Relaxed structures from a DFT study of chain-C6 adsorbed on Si-terminated NiSi2(111)

They can include metastable forms and reference structures, such as a clean host or a free molecule. Learned potentials proposed many of the starting structures, and made any amorphous part.

A slab (C6Ni36Si72), relaxed in rev-vdW-DF2 with the first 54 atoms held:
114
Lattice="11.5344 0 0 -5.7672 9.9891 0 0 0 27.5" pbc="T T F"
Si 0 2.22 6
Si 3.845 2.22 6
Si 7.69 2.22 6
Si -1.922 5.55 6
Si 1.922 5.55 6
Si 5.767 5.55 6
Si -3.845 8.879 6
Si 0 8.879 6
Si 3.845 8.879 6
Ni 1.922 1.11 6.785
Ni 5.767 1.11 6.785
Ni 9.612 1.11 6.785
Ni 0 4.44 6.785
Ni 3.845 4.44 6.785
Ni 7.69 4.44 6.785
Ni -1.922 7.769 6.785
Ni 1.922 7.769 6.785
Ni 5.767 7.769 6.785
Si 0 0 7.57
Si 3.845 0 7.57
Si 7.69 0 7.57
Si -1.922 3.33 7.57
Si 1.922 3.33 7.57
Si 5.767 3.33 7.57
Si -3.845 6.659 7.57
Si 0 6.659 7.57
Si 3.845 6.659 7.57
Si 1.922 1.11 9.139
Si 5.767 1.11 9.139
Si 9.612 1.11 9.139
Si 0 4.44 9.139
Si 3.845 4.44 9.139
Si 7.69 4.44 9.139
Si -1.922 7.769 9.139
Si 1.922 7.769 9.139
Si 5.767 7.769 9.139
Ni 0 0 9.924
Ni 3.845 0 9.924
Ni 7.69 0 9.924
Ni -1.922 3.33 9.924
Ni 1.922 3.33 9.924
Ni 5.767 3.33 9.924
Ni -3.845 6.659 9.924
Ni 0 6.659 9.924
Ni 3.845 6.659 9.924
Si 0 2.22 10.709
Si 3.845 2.22 10.709
Si 7.69 2.22 10.709
Si -1.922 5.55 10.709
Si 1.922 5.55 10.709
Si 5.767 5.55 10.709
Si -3.845 8.879 10.709
Si 0 8.879 10.709
Si 3.845 8.879 10.709
Si -1.914 3.316 12.282
Si 1.967 3.324 12.28
Si 5.806 3.297 12.289
Si 0.016 6.649 12.28
Si 3.851 6.645 12.273
Si 7.705 6.589 12.287
Si -5.759 9.978 12.282
Si -1.868 9.976 12.296
Si 1.944 9.981 12.288
Ni 0.027 2.232 12.989
Ni 7.717 2.19 13.012
Ni -3.814 8.813 13.007
Ni 3.906 2.197 13.082
Ni -1.889 5.523 13.08
Ni 1.93 5.54 13.082
Ni 5.755 5.525 13.057
Ni 0.025 8.863 13.061
Ni 3.874 8.861 13.053
Si 1.946 1.081 13.715
Si 9.614 1.14 13.909
Si 0.009 4.421 13.926
Si 3.844 4.404 13.882
Si 7.712 4.368 13.895
Si -1.88 7.73 13.895
Si 5.785 7.744 13.86
Si 1.953 7.783 13.892
Si 5.882 1.113 14.031
Si 0.072 2.269 15.339
Si -3.788 8.809 15.335
Si 5.689 5.555 15.417
Si 0.053 8.881 15.45
Si 3.918 8.888 15.429
Si 3.953 2.135 15.499
Si -1.921 5.509 15.518
Si 1.932 5.601 15.463
Ni 1.944 1.044 15.907
Ni 7.568 4.566 16.114
Ni 9.815 1.093 16.162
Ni 3.781 4.395 16.193
Ni 5.813 7.74 16.203
Ni -1.888 7.813 16.204
Ni 1.992 7.799 16.211
Ni 0.06 4.498 16.266
Ni 5.848 1.045 16.422
Si 7.734 2.359 16.497
Si 3.867 6.635 16.933
Si -3.774 6.681 16.929
Si 0.027 6.729 16.938
Si 1.928 3.222 16.968
Si 3.721 0.006 17.111
Si 5.647 3.42 17.052
Si 2.143 9.866 17.186
Si -5.298 9.415 17.61
C 9.01 2.205 17.805
Si -0.97 3.226 17.784
C 2.022 0.486 17.883
C 9.358 0.826 18.099
C 1.448 1.794 18.177
C 10.795 0.657 18.306
C 0.061 1.858 18.486

A slab (C6Ni36Si72), relaxed in rev-vdW-DF2 with the first 54 atoms held:
114
Lattice="11.5344 0 0 -5.7672 9.9891 0 0 0 27.5" pbc="T T F"
Si 0 2.22 6
Si 3.845 2.22 6
Si 7.69 2.22 6
Si -1.922 5.55 6
Si 1.922 5.55 6
Si 5.767 5.55 6
Si -3.845 8.879 6
Si 0 8.879 6
Si 3.845 8.879 6
Ni 1.922 1.11 6.785
Ni 5.767 1.11 6.785
Ni 9.612 1.11 6.785
Ni 0 4.44 6.785
Ni 3.845 4.44 6.785
Ni 7.69 4.44 6.785
Ni -1.922 7.769 6.785
Ni 1.922 7.769 6.785
Ni 5.767 7.769 6.785
Si 0 0 7.57
Si 3.845 0 7.57
Si 7.69 0 7.57
Si -1.922 3.33 7.57
Si 1.922 3.33 7.57
Si 5.767 3.33 7.57
Si -3.845 6.659 7.57
Si 0 6.659 7.57
Si 3.845 6.659 7.57
Si 1.922 1.11 9.139
Si 5.767 1.11 9.139
Si 9.612 1.11 9.139
Si 0 4.44 9.139
Si 3.845 4.44 9.139
Si 7.69 4.44 9.139
Si -1.922 7.769 9.139
Si 1.922 7.769 9.139
Si 5.767 7.769 9.139
Ni 0 0 9.924
Ni 3.845 0 9.924
Ni 7.69 0 9.924
Ni -1.922 3.33 9.924
Ni 1.922 3.33 9.924
Ni 5.767 3.33 9.924
Ni -3.845 6.659 9.924
Ni 0 6.659 9.924
Ni 3.845 6.659 9.924
Si 0 2.22 10.709
Si 3.845 2.22 10.709
Si 7.69 2.22 10.709
Si -1.922 5.55 10.709
Si 1.922 5.55 10.709
Si 5.767 5.55 10.709
Si -3.845 8.879 10.709
Si 0 8.879 10.709
Si 3.845 8.879 10.709
Si -1.89 3.313 12.275
Si 1.951 3.31 12.271
Si 5.801 3.312 12.278
Si -3.814 6.64 12.285
Si 0.032 6.643 12.276
Si 3.878 6.64 12.277
Si -5.733 9.969 12.274
Si -1.89 9.97 12.276
Si 1.963 9.975 12.274
Ni 0.044 8.866 13.048
Ni 0.032 2.198 13.056
Ni 3.875 2.2 13.053
Ni 7.729 2.203 13.062
Ni -1.883 5.527 13.057
Ni 1.954 5.526 13.053
Ni 5.796 5.526 13.06
Ni -3.81 8.864 13.057
Ni 3.883 8.86 13.061
Si 5.807 1.092 13.844
Si -1.879 7.752 13.829
Si 1.961 7.751 13.845
Si 1.956 1.089 13.86
Si 9.648 1.087 13.863
Si 0.034 4.416 13.86
Si 3.877 4.417 13.86
Si 7.728 4.426 13.861
Si 5.81 7.746 13.859
Si 0.048 2.187 15.441
Si 3.899 2.187 15.437
Si 1.974 5.524 15.436
Si 7.75 2.208 15.466
Si -1.869 5.522 15.464
Si 5.8 5.507 15.464
Si -3.788 8.846 15.465
Si 3.92 8.845 15.462
Si 0.076 8.862 15.455
Ni 5.825 1.099 16.124
Ni -1.854 7.746 16.087
Ni 1.996 7.737 16.125
Ni 1.971 1.082 16.163
Ni 9.676 1.084 16.159
Ni 0.054 4.404 16.163
Ni 3.883 4.401 16.167
Ni 7.737 4.422 16.154
Ni 5.829 7.726 16.152
Si -1.883 3.303 16.914
Si 1.969 3.297 16.866
Si 5.825 3.3 16.916
Si 0.061 6.645 16.883
Si 3.9 6.637 16.915
Si -5.718 9.945 16.914
Si -1.855 9.958 16.882
Si -3.8 6.623 16.97
Si 2.004 9.976 16.959
C -3.36 6.892 18.716
C 1.599 9.763 18.724
C -2.531 7.382 19.508
C 0.72 9.261 19.455
C -0.367 8.638 19.909
C -1.445 8.016 19.953
